Relaxed point defects in ZnMgO2 (R-3m)

Each is one defect in a periodic cell, named by the atoms that it adds and removes. Nearby atoms may have rearranged, and its site needn't be the most stable one. Unless it was free, the lattice is the bulk crystal's, which may come from another functional.

F in place of one O atom (FMg49O97Zn49, charge +1), relaxed in r2SCAN:
196
Lattice="10.5026 -6.0637 -4.8751 0 12.1273 -4.8751 10.5026 6.0637 4.8751" pbc="T T T"
O 10.503 4.343 -8.492
O 9.012 6.924 -8.492
O 11.993 6.924 -8.492
Mg 8.951 5.167 -7.381
Mg 12.055 5.168 -7.381
Mg 10.503 7.856 -7.381
Mg 10.503 2.602 -7.324
Mg 7.505 7.794 -7.324
Mg 13.501 7.794 -7.324
F 10.503 6.063 -6.295
O 10.503 0.878 -6.133
O 9.028 3.5 -6.138
O 11.978 3.5 -6.138
O 7.546 6.068 -6.137
O 13.461 6.068 -6.138
O 9.02 8.623 -6.138
O 11.986 8.623 -6.138
O 6.012 8.656 -6.133
O 14.994 8.656 -6.133
Zn 10.503 -0.863 -4.886
Zn 8.99 1.708 -4.877
Zn 12.016 1.708 -4.877
Zn 7.499 4.329 -4.889
Zn 13.507 4.329 -4.889
Zn 5.974 6.931 -4.877
Zn 15.031 6.931 -4.877
Zn 4.504 9.527 -4.886
Zn 10.503 9.533 -4.889
Zn 16.501 9.527 -4.886
Zn 7.487 9.552 -4.877
Zn 13.518 9.552 -4.877
Zn 10.503 4.211 -4.813
Zn 8.899 6.99 -4.813
Zn 12.107 6.99 -4.813
O 9.026 5.211 -3.67
O 11.979 5.211 -3.67
O 10.503 7.768 -3.67
O 7.508 -2.603 -3.621
O 10.503 -2.585 -3.632
O 13.498 -2.603 -3.621
O 6.007 0 -3.622
O 9.002 -0.003 -3.62
O 12.004 -0.003 -3.62
O 14.999 0 -3.622
O 4.507 2.602 -3.623
O 7.512 2.603 -3.626
O 10.503 2.575 -3.601
O 13.493 2.603 -3.626
O 16.499 2.602 -3.623
O 3.004 5.202 -3.623
O 6.01 5.204 -3.626
O 14.995 5.204 -3.626
O 18.002 5.202 -3.623
O 1.5 7.803 -3.621
O 4.498 7.797 -3.62
O 7.481 7.808 -3.601
O 13.524 7.808 -3.601
O 16.507 7.797 -3.62
O 19.506 7.803 -3.621
O 3.012 10.388 -3.632
O 5.999 10.397 -3.62
O 9.001 10.383 -3.626
O 12.005 10.383 -3.626
O 15.006 10.397 -3.62
O 17.993 10.388 -3.632
O 4.494 12.991 -3.621
O 7.5 12.989 -3.622
O 10.503 12.987 -3.623
O 13.506 12.989 -3.622
O 16.511 12.991 -3.621
Mg 10.503 6.063 -2.452
Mg 6.003 -1.734 -2.445
Mg 8.999 -1.729 -2.445
Mg 12.007 -1.729 -2.445
Mg 15.003 -1.734 -2.445
Mg 4.505 0.867 -2.445
Mg 7.502 0.864 -2.439
Mg 10.503 0.855 -2.433
Mg 13.503 0.864 -2.44
Mg 16.501 0.867 -2.445
Mg 3.003 3.467 -2.445
Mg 6.004 3.466 -2.444
Mg 8.997 3.457 -2.429
Mg 12.008 3.457 -2.429
Mg 15.002 3.466 -2.444
Mg 18.003 3.468 -2.445
Mg 1.5 6.065 -2.445
Mg 4.5 6.065 -2.439
Mg 7.493 6.063 -2.429
Mg 13.513 6.063 -2.429
Mg 16.506 6.065 -2.44
Mg 19.506 6.065 -2.445
Mg 3.002 8.658 -2.445
Mg 5.992 8.668 -2.433
Mg 8.998 8.671 -2.429
Mg 12.007 8.671 -2.429
Mg 15.014 8.668 -2.433
Mg 18.004 8.658 -2.445
Mg 4.506 11.263 -2.445
Mg 7.5 11.262 -2.439
Mg 10.503 11.259 -2.444
Mg 13.506 11.262 -2.439
Mg 16.5 11.263 -2.445
Mg 6 13.86 -2.445
Mg 9.001 13.857 -2.445
Mg 12.005 13.857 -2.445
Mg 15.005 13.859 -2.445
O 4.506 -0.868 -1.265
O 7.507 -0.875 -1.262
O 10.503 -0.879 -1.263
O 13.499 -0.875 -1.262
O 16.5 -0.868 -1.265
O 3.002 1.733 -1.264
O 6.004 1.732 -1.262
O 9.002 1.727 -1.257
O 12.003 1.727 -1.257
O 15.001 1.732 -1.262
O 18.004 1.733 -1.264
O 1.501 4.335 -1.265
O 4.503 4.333 -1.263
O 7.508 4.334 -1.271
O 10.503 4.333 -1.277
O 13.498 4.334 -1.271
O 16.503 4.334 -1.263
O 19.504 4.335 -1.265
O 2.996 6.938 -1.262
O 5.997 6.933 -1.257
O 9.004 6.929 -1.277
O 12.002 6.929 -1.277
O 15.009 6.933 -1.257
O 18.01 6.938 -1.262
O 4.49 9.535 -1.263
O 7.497 9.531 -1.257
O 10.503 9.522 -1.271
O 13.509 9.531 -1.257
O 16.516 9.535 -1.263
O 5.992 12.128 -1.262
O 9.001 12.125 -1.263
O 12.005 12.125 -1.263
O 15.014 12.128 -1.262
O 7.499 14.723 -1.265
O 10.503 14.725 -1.264
O 13.507 14.723 -1.265
Zn 3.01 0.003 -0.021
Zn 6.001 0.003 -0.003
Zn 9.002 0.001 -0.001
Zn 12.004 0.001 -0.001
Zn 15.005 0.003 -0.003
Zn 17.996 0.003 -0.021
Zn 1.507 2.604 -0.022
Zn 4.507 2.602 -0.006
Zn 7.503 2.595 -0.004
Zn 10.503 2.599 0
Zn 13.503 2.595 -0.004
Zn 16.499 2.602 -0.006
Zn 19.498 2.604 -0.021
Zn 3.003 5.195 -0.003
Zn 5.999 5.2 -0.004
Zn 9.005 5.198 -0.006
Zn 12.001 5.199 -0.006
Zn 15.006 5.2 -0.004
Zn 18.002 5.195 -0.003
Zn 4.502 7.795 -0.001
Zn 7.503 7.795 0
Zn 10.503 7.794 -0.006
Zn 13.503 7.795 0
Zn 16.503 7.795 -0.001
Zn 6.003 10.394 -0.001
Zn 8.999 10.396 -0.004
Zn 12.007 10.396 -0.004
Zn 15.003 10.394 -0.001
Zn 7.505 12.993 -0.003
Zn 10.503 12.987 -0.007
Zn 13.501 12.993 -0.003
Zn 9.001 15.583 -0.021
Zn 12.005 15.583 -0.021
O 9.003 3.464 1.249
O 12.003 3.464 1.249
O 7.501 6.064 1.249
O 10.503 6.064 1.248
O 13.504 6.064 1.249
O 9.002 8.663 1.249
O 12.004 8.663 1.249
O 10.503 11.264 1.25
O 6 3.464 1.25
O 15.006 3.463 1.25
Mg 7.501 4.33 2.428
Mg 10.503 4.331 2.429
Mg 13.505 4.33 2.428
Mg 9.002 6.93 2.429
Mg 12.003 6.93 2.429
Mg 10.503 9.53 2.428
O 9 5.196 3.613
O 12.005 5.196 3.613
O 10.503 7.798 3.613
Zn 10.503 6.063 4.862

F in place of one O atom (FMg20O39Zn20, charge +1), relaxed in HSE06:
80
Lattice="0 1.7325 9.7502 -7.5018 -4.3312 4.8751 7.5018 -4.3312 4.8751" pbc="T T T"
Mg -1.555 -0.897 2.377
Mg 1.554 -0.896 2.379
F 0.001 -0.001 3.461
O -4.49 -2.596 3.625
O -1.475 -2.567 3.624
O 1.476 -2.569 3.622
O 4.491 -2.596 3.628
Zn -0.001 -1.853 4.948
Zn -3 -1.733 4.874
Zn 2.998 -1.732 4.874
O -6.01 -3.469 6.134
O -2.997 -3.469 6.13
O 2.994 -3.469 6.129
O 6.008 -3.468 6.135
O -1.481 -0.857 6.09
O 1.477 -0.858 6.087
O -0.002 -3.495 6.152
Mg -2.998 -5.201 7.314
Mg -0.001 -5.21 7.317
Mg 2.996 -5.199 7.312
Mg -4.504 -2.6 7.308
Mg -1.508 -2.61 7.323
Mg 1.506 -2.61 7.322
Mg 4.501 -2.601 7.307
Mg -0.001 -0.002 7.303
O -0.001 -6.94 8.492
O -4.54 -4.325 8.498
O -1.509 -4.337 8.499
O 1.508 -4.338 8.499
O 4.541 -4.326 8.498
O -3.003 -1.735 8.492
O 0 -1.735 8.483
O 3.003 -1.735 8.492
Zn -1.508 -6.062 9.744
Zn 1.507 -6.063 9.743
Zn -0.001 -3.462 9.749
Zn -1.495 -0.869 9.739
Zn 1.494 -0.869 9.738
Zn -0.001 1.728 9.739
Zn -2.978 -3.465 9.754
Zn 2.975 -3.465 9.753
Zn -5.901 -3.408 9.822
Zn 5.898 -3.408 9.821
O -3.003 -5.194 11.006
O -0.002 -5.18 10.996
O 3 -5.195 11.005
O -4.48 -2.592 11.026
O -1.498 -2.587 11.003
O 1.495 -2.587 11.005
O 4.477 -2.593 11.025
O 0 0.013 11.009
Mg 0 -6.865 12.127
Mg -4.49 -4.336 12.198
Mg -1.5 -4.322 12.186
Mg 1.499 -4.324 12.186
Mg 4.487 -4.336 12.199
Mg -2.993 -1.735 12.191
Mg -0.002 -1.731 12.185
Mg 2.994 -1.734 12.191
O -1.486 -6.099 13.371
O 1.484 -6.099 13.373
O -5.997 -3.469 13.36
O -2.989 -3.466 13.375
O 0 -3.466 13.376
O 2.986 -3.465 13.376
O 5.996 -3.469 13.359
Zn -3.01 -5.186 14.626
Zn -0.002 -5.201 14.624
Zn 3.008 -5.185 14.625
Zn -4.497 -2.592 14.616
Zn -1.507 -2.623 14.63
Zn 1.505 -2.622 14.631
Zn 4.497 -2.593 14.617
O -0.003 -6.964 15.837
O -4.493 -4.334 15.87
O -1.503 -4.348 15.88
O 1.5 -4.35 15.88
O 4.489 -4.334 15.871
Mg -1.507 -6.059 17.073
Mg 1.504 -6.06 17.073

F in place of one O atom (FMg20O39Zn20, atomic moments summing to 0.6 μB), relaxed in HSE06:
80
Lattice="0 1.7325 9.7502 -7.5018 -4.3312 4.8751 7.5018 -4.3312 4.8751" pbc="T T T"
Mg -1.555 -0.896 2.378
Mg 1.553 -0.895 2.379
F -0.003 -0.001 3.437
O -4.494 -2.597 3.621
O -1.481 -2.57 3.618
O 1.476 -2.571 3.617
O 4.49 -2.596 3.624
Zn -0.001 -1.848 4.948
Zn -2.999 -1.732 4.874
Zn 2.996 -1.731 4.874
O -6.008 -3.466 6.133
O -2.997 -3.469 6.133
O 2.998 -3.468 6.132
O 6.009 -3.466 6.134
O -1.484 -0.859 6.1
O 1.485 -0.861 6.101
O 0.001 -3.494 6.155
Mg -2.997 -5.2 7.313
Mg -0.001 -5.21 7.317
Mg 2.995 -5.199 7.312
Mg -4.506 -2.6 7.309
Mg -1.508 -2.61 7.322
Mg 1.507 -2.61 7.322
Mg 4.502 -2.602 7.309
Mg 0 -0.002 7.302
O -0.002 -6.938 8.49
O -4.538 -4.327 8.492
O -1.509 -4.338 8.496
O 1.505 -4.339 8.496
O 4.534 -4.329 8.492
O -3.006 -1.738 8.49
O -0.002 -1.737 8.481
O 3.002 -1.738 8.491
Zn -1.509 -6.062 9.744
Zn 1.507 -6.062 9.743
Zn -0.001 -3.461 9.75
Zn -1.496 -0.871 9.738
Zn 1.495 -0.871 9.738
Zn -0.001 1.729 9.738
Zn -2.98 -3.466 9.754
Zn 2.977 -3.466 9.754
Zn -5.905 -3.411 9.823
Zn 5.903 -3.411 9.822
O -3 -5.194 11.01
O 0 -5.177 10.999
O 3 -5.195 11.009
O -4.479 -2.591 11.03
O -1.496 -2.588 11.007
O 1.497 -2.587 11.009
O 4.48 -2.592 11.03
O 0.001 0.013 11.008
Mg 0 -6.866 12.128
Mg -4.491 -4.337 12.198
Mg -1.501 -4.322 12.187
Mg 1.5 -4.324 12.187
Mg 4.488 -4.336 12.199
Mg -2.994 -1.735 12.191
Mg -0.002 -1.729 12.186
Mg 2.995 -1.734 12.192
O -1.489 -6.096 13.366
O 1.483 -6.095 13.368
O -6 -3.47 13.359
O -2.993 -3.467 13.372
O -0.002 -3.466 13.372
O 2.987 -3.466 13.372
O 5.996 -3.47 13.358
Zn -3.009 -5.188 14.626
Zn -0.001 -5.203 14.624
Zn 3.007 -5.187 14.625
Zn -4.498 -2.592 14.616
Zn -1.508 -2.621 14.629
Zn 1.506 -2.621 14.63
Zn 4.497 -2.592 14.616
O -0.001 -6.955 15.85
O -4.491 -4.334 15.873
O -1.501 -4.345 15.884
O 1.502 -4.346 15.884
O 4.49 -4.335 15.873
Mg -1.506 -6.059 17.074
Mg 1.503 -6.06 17.074
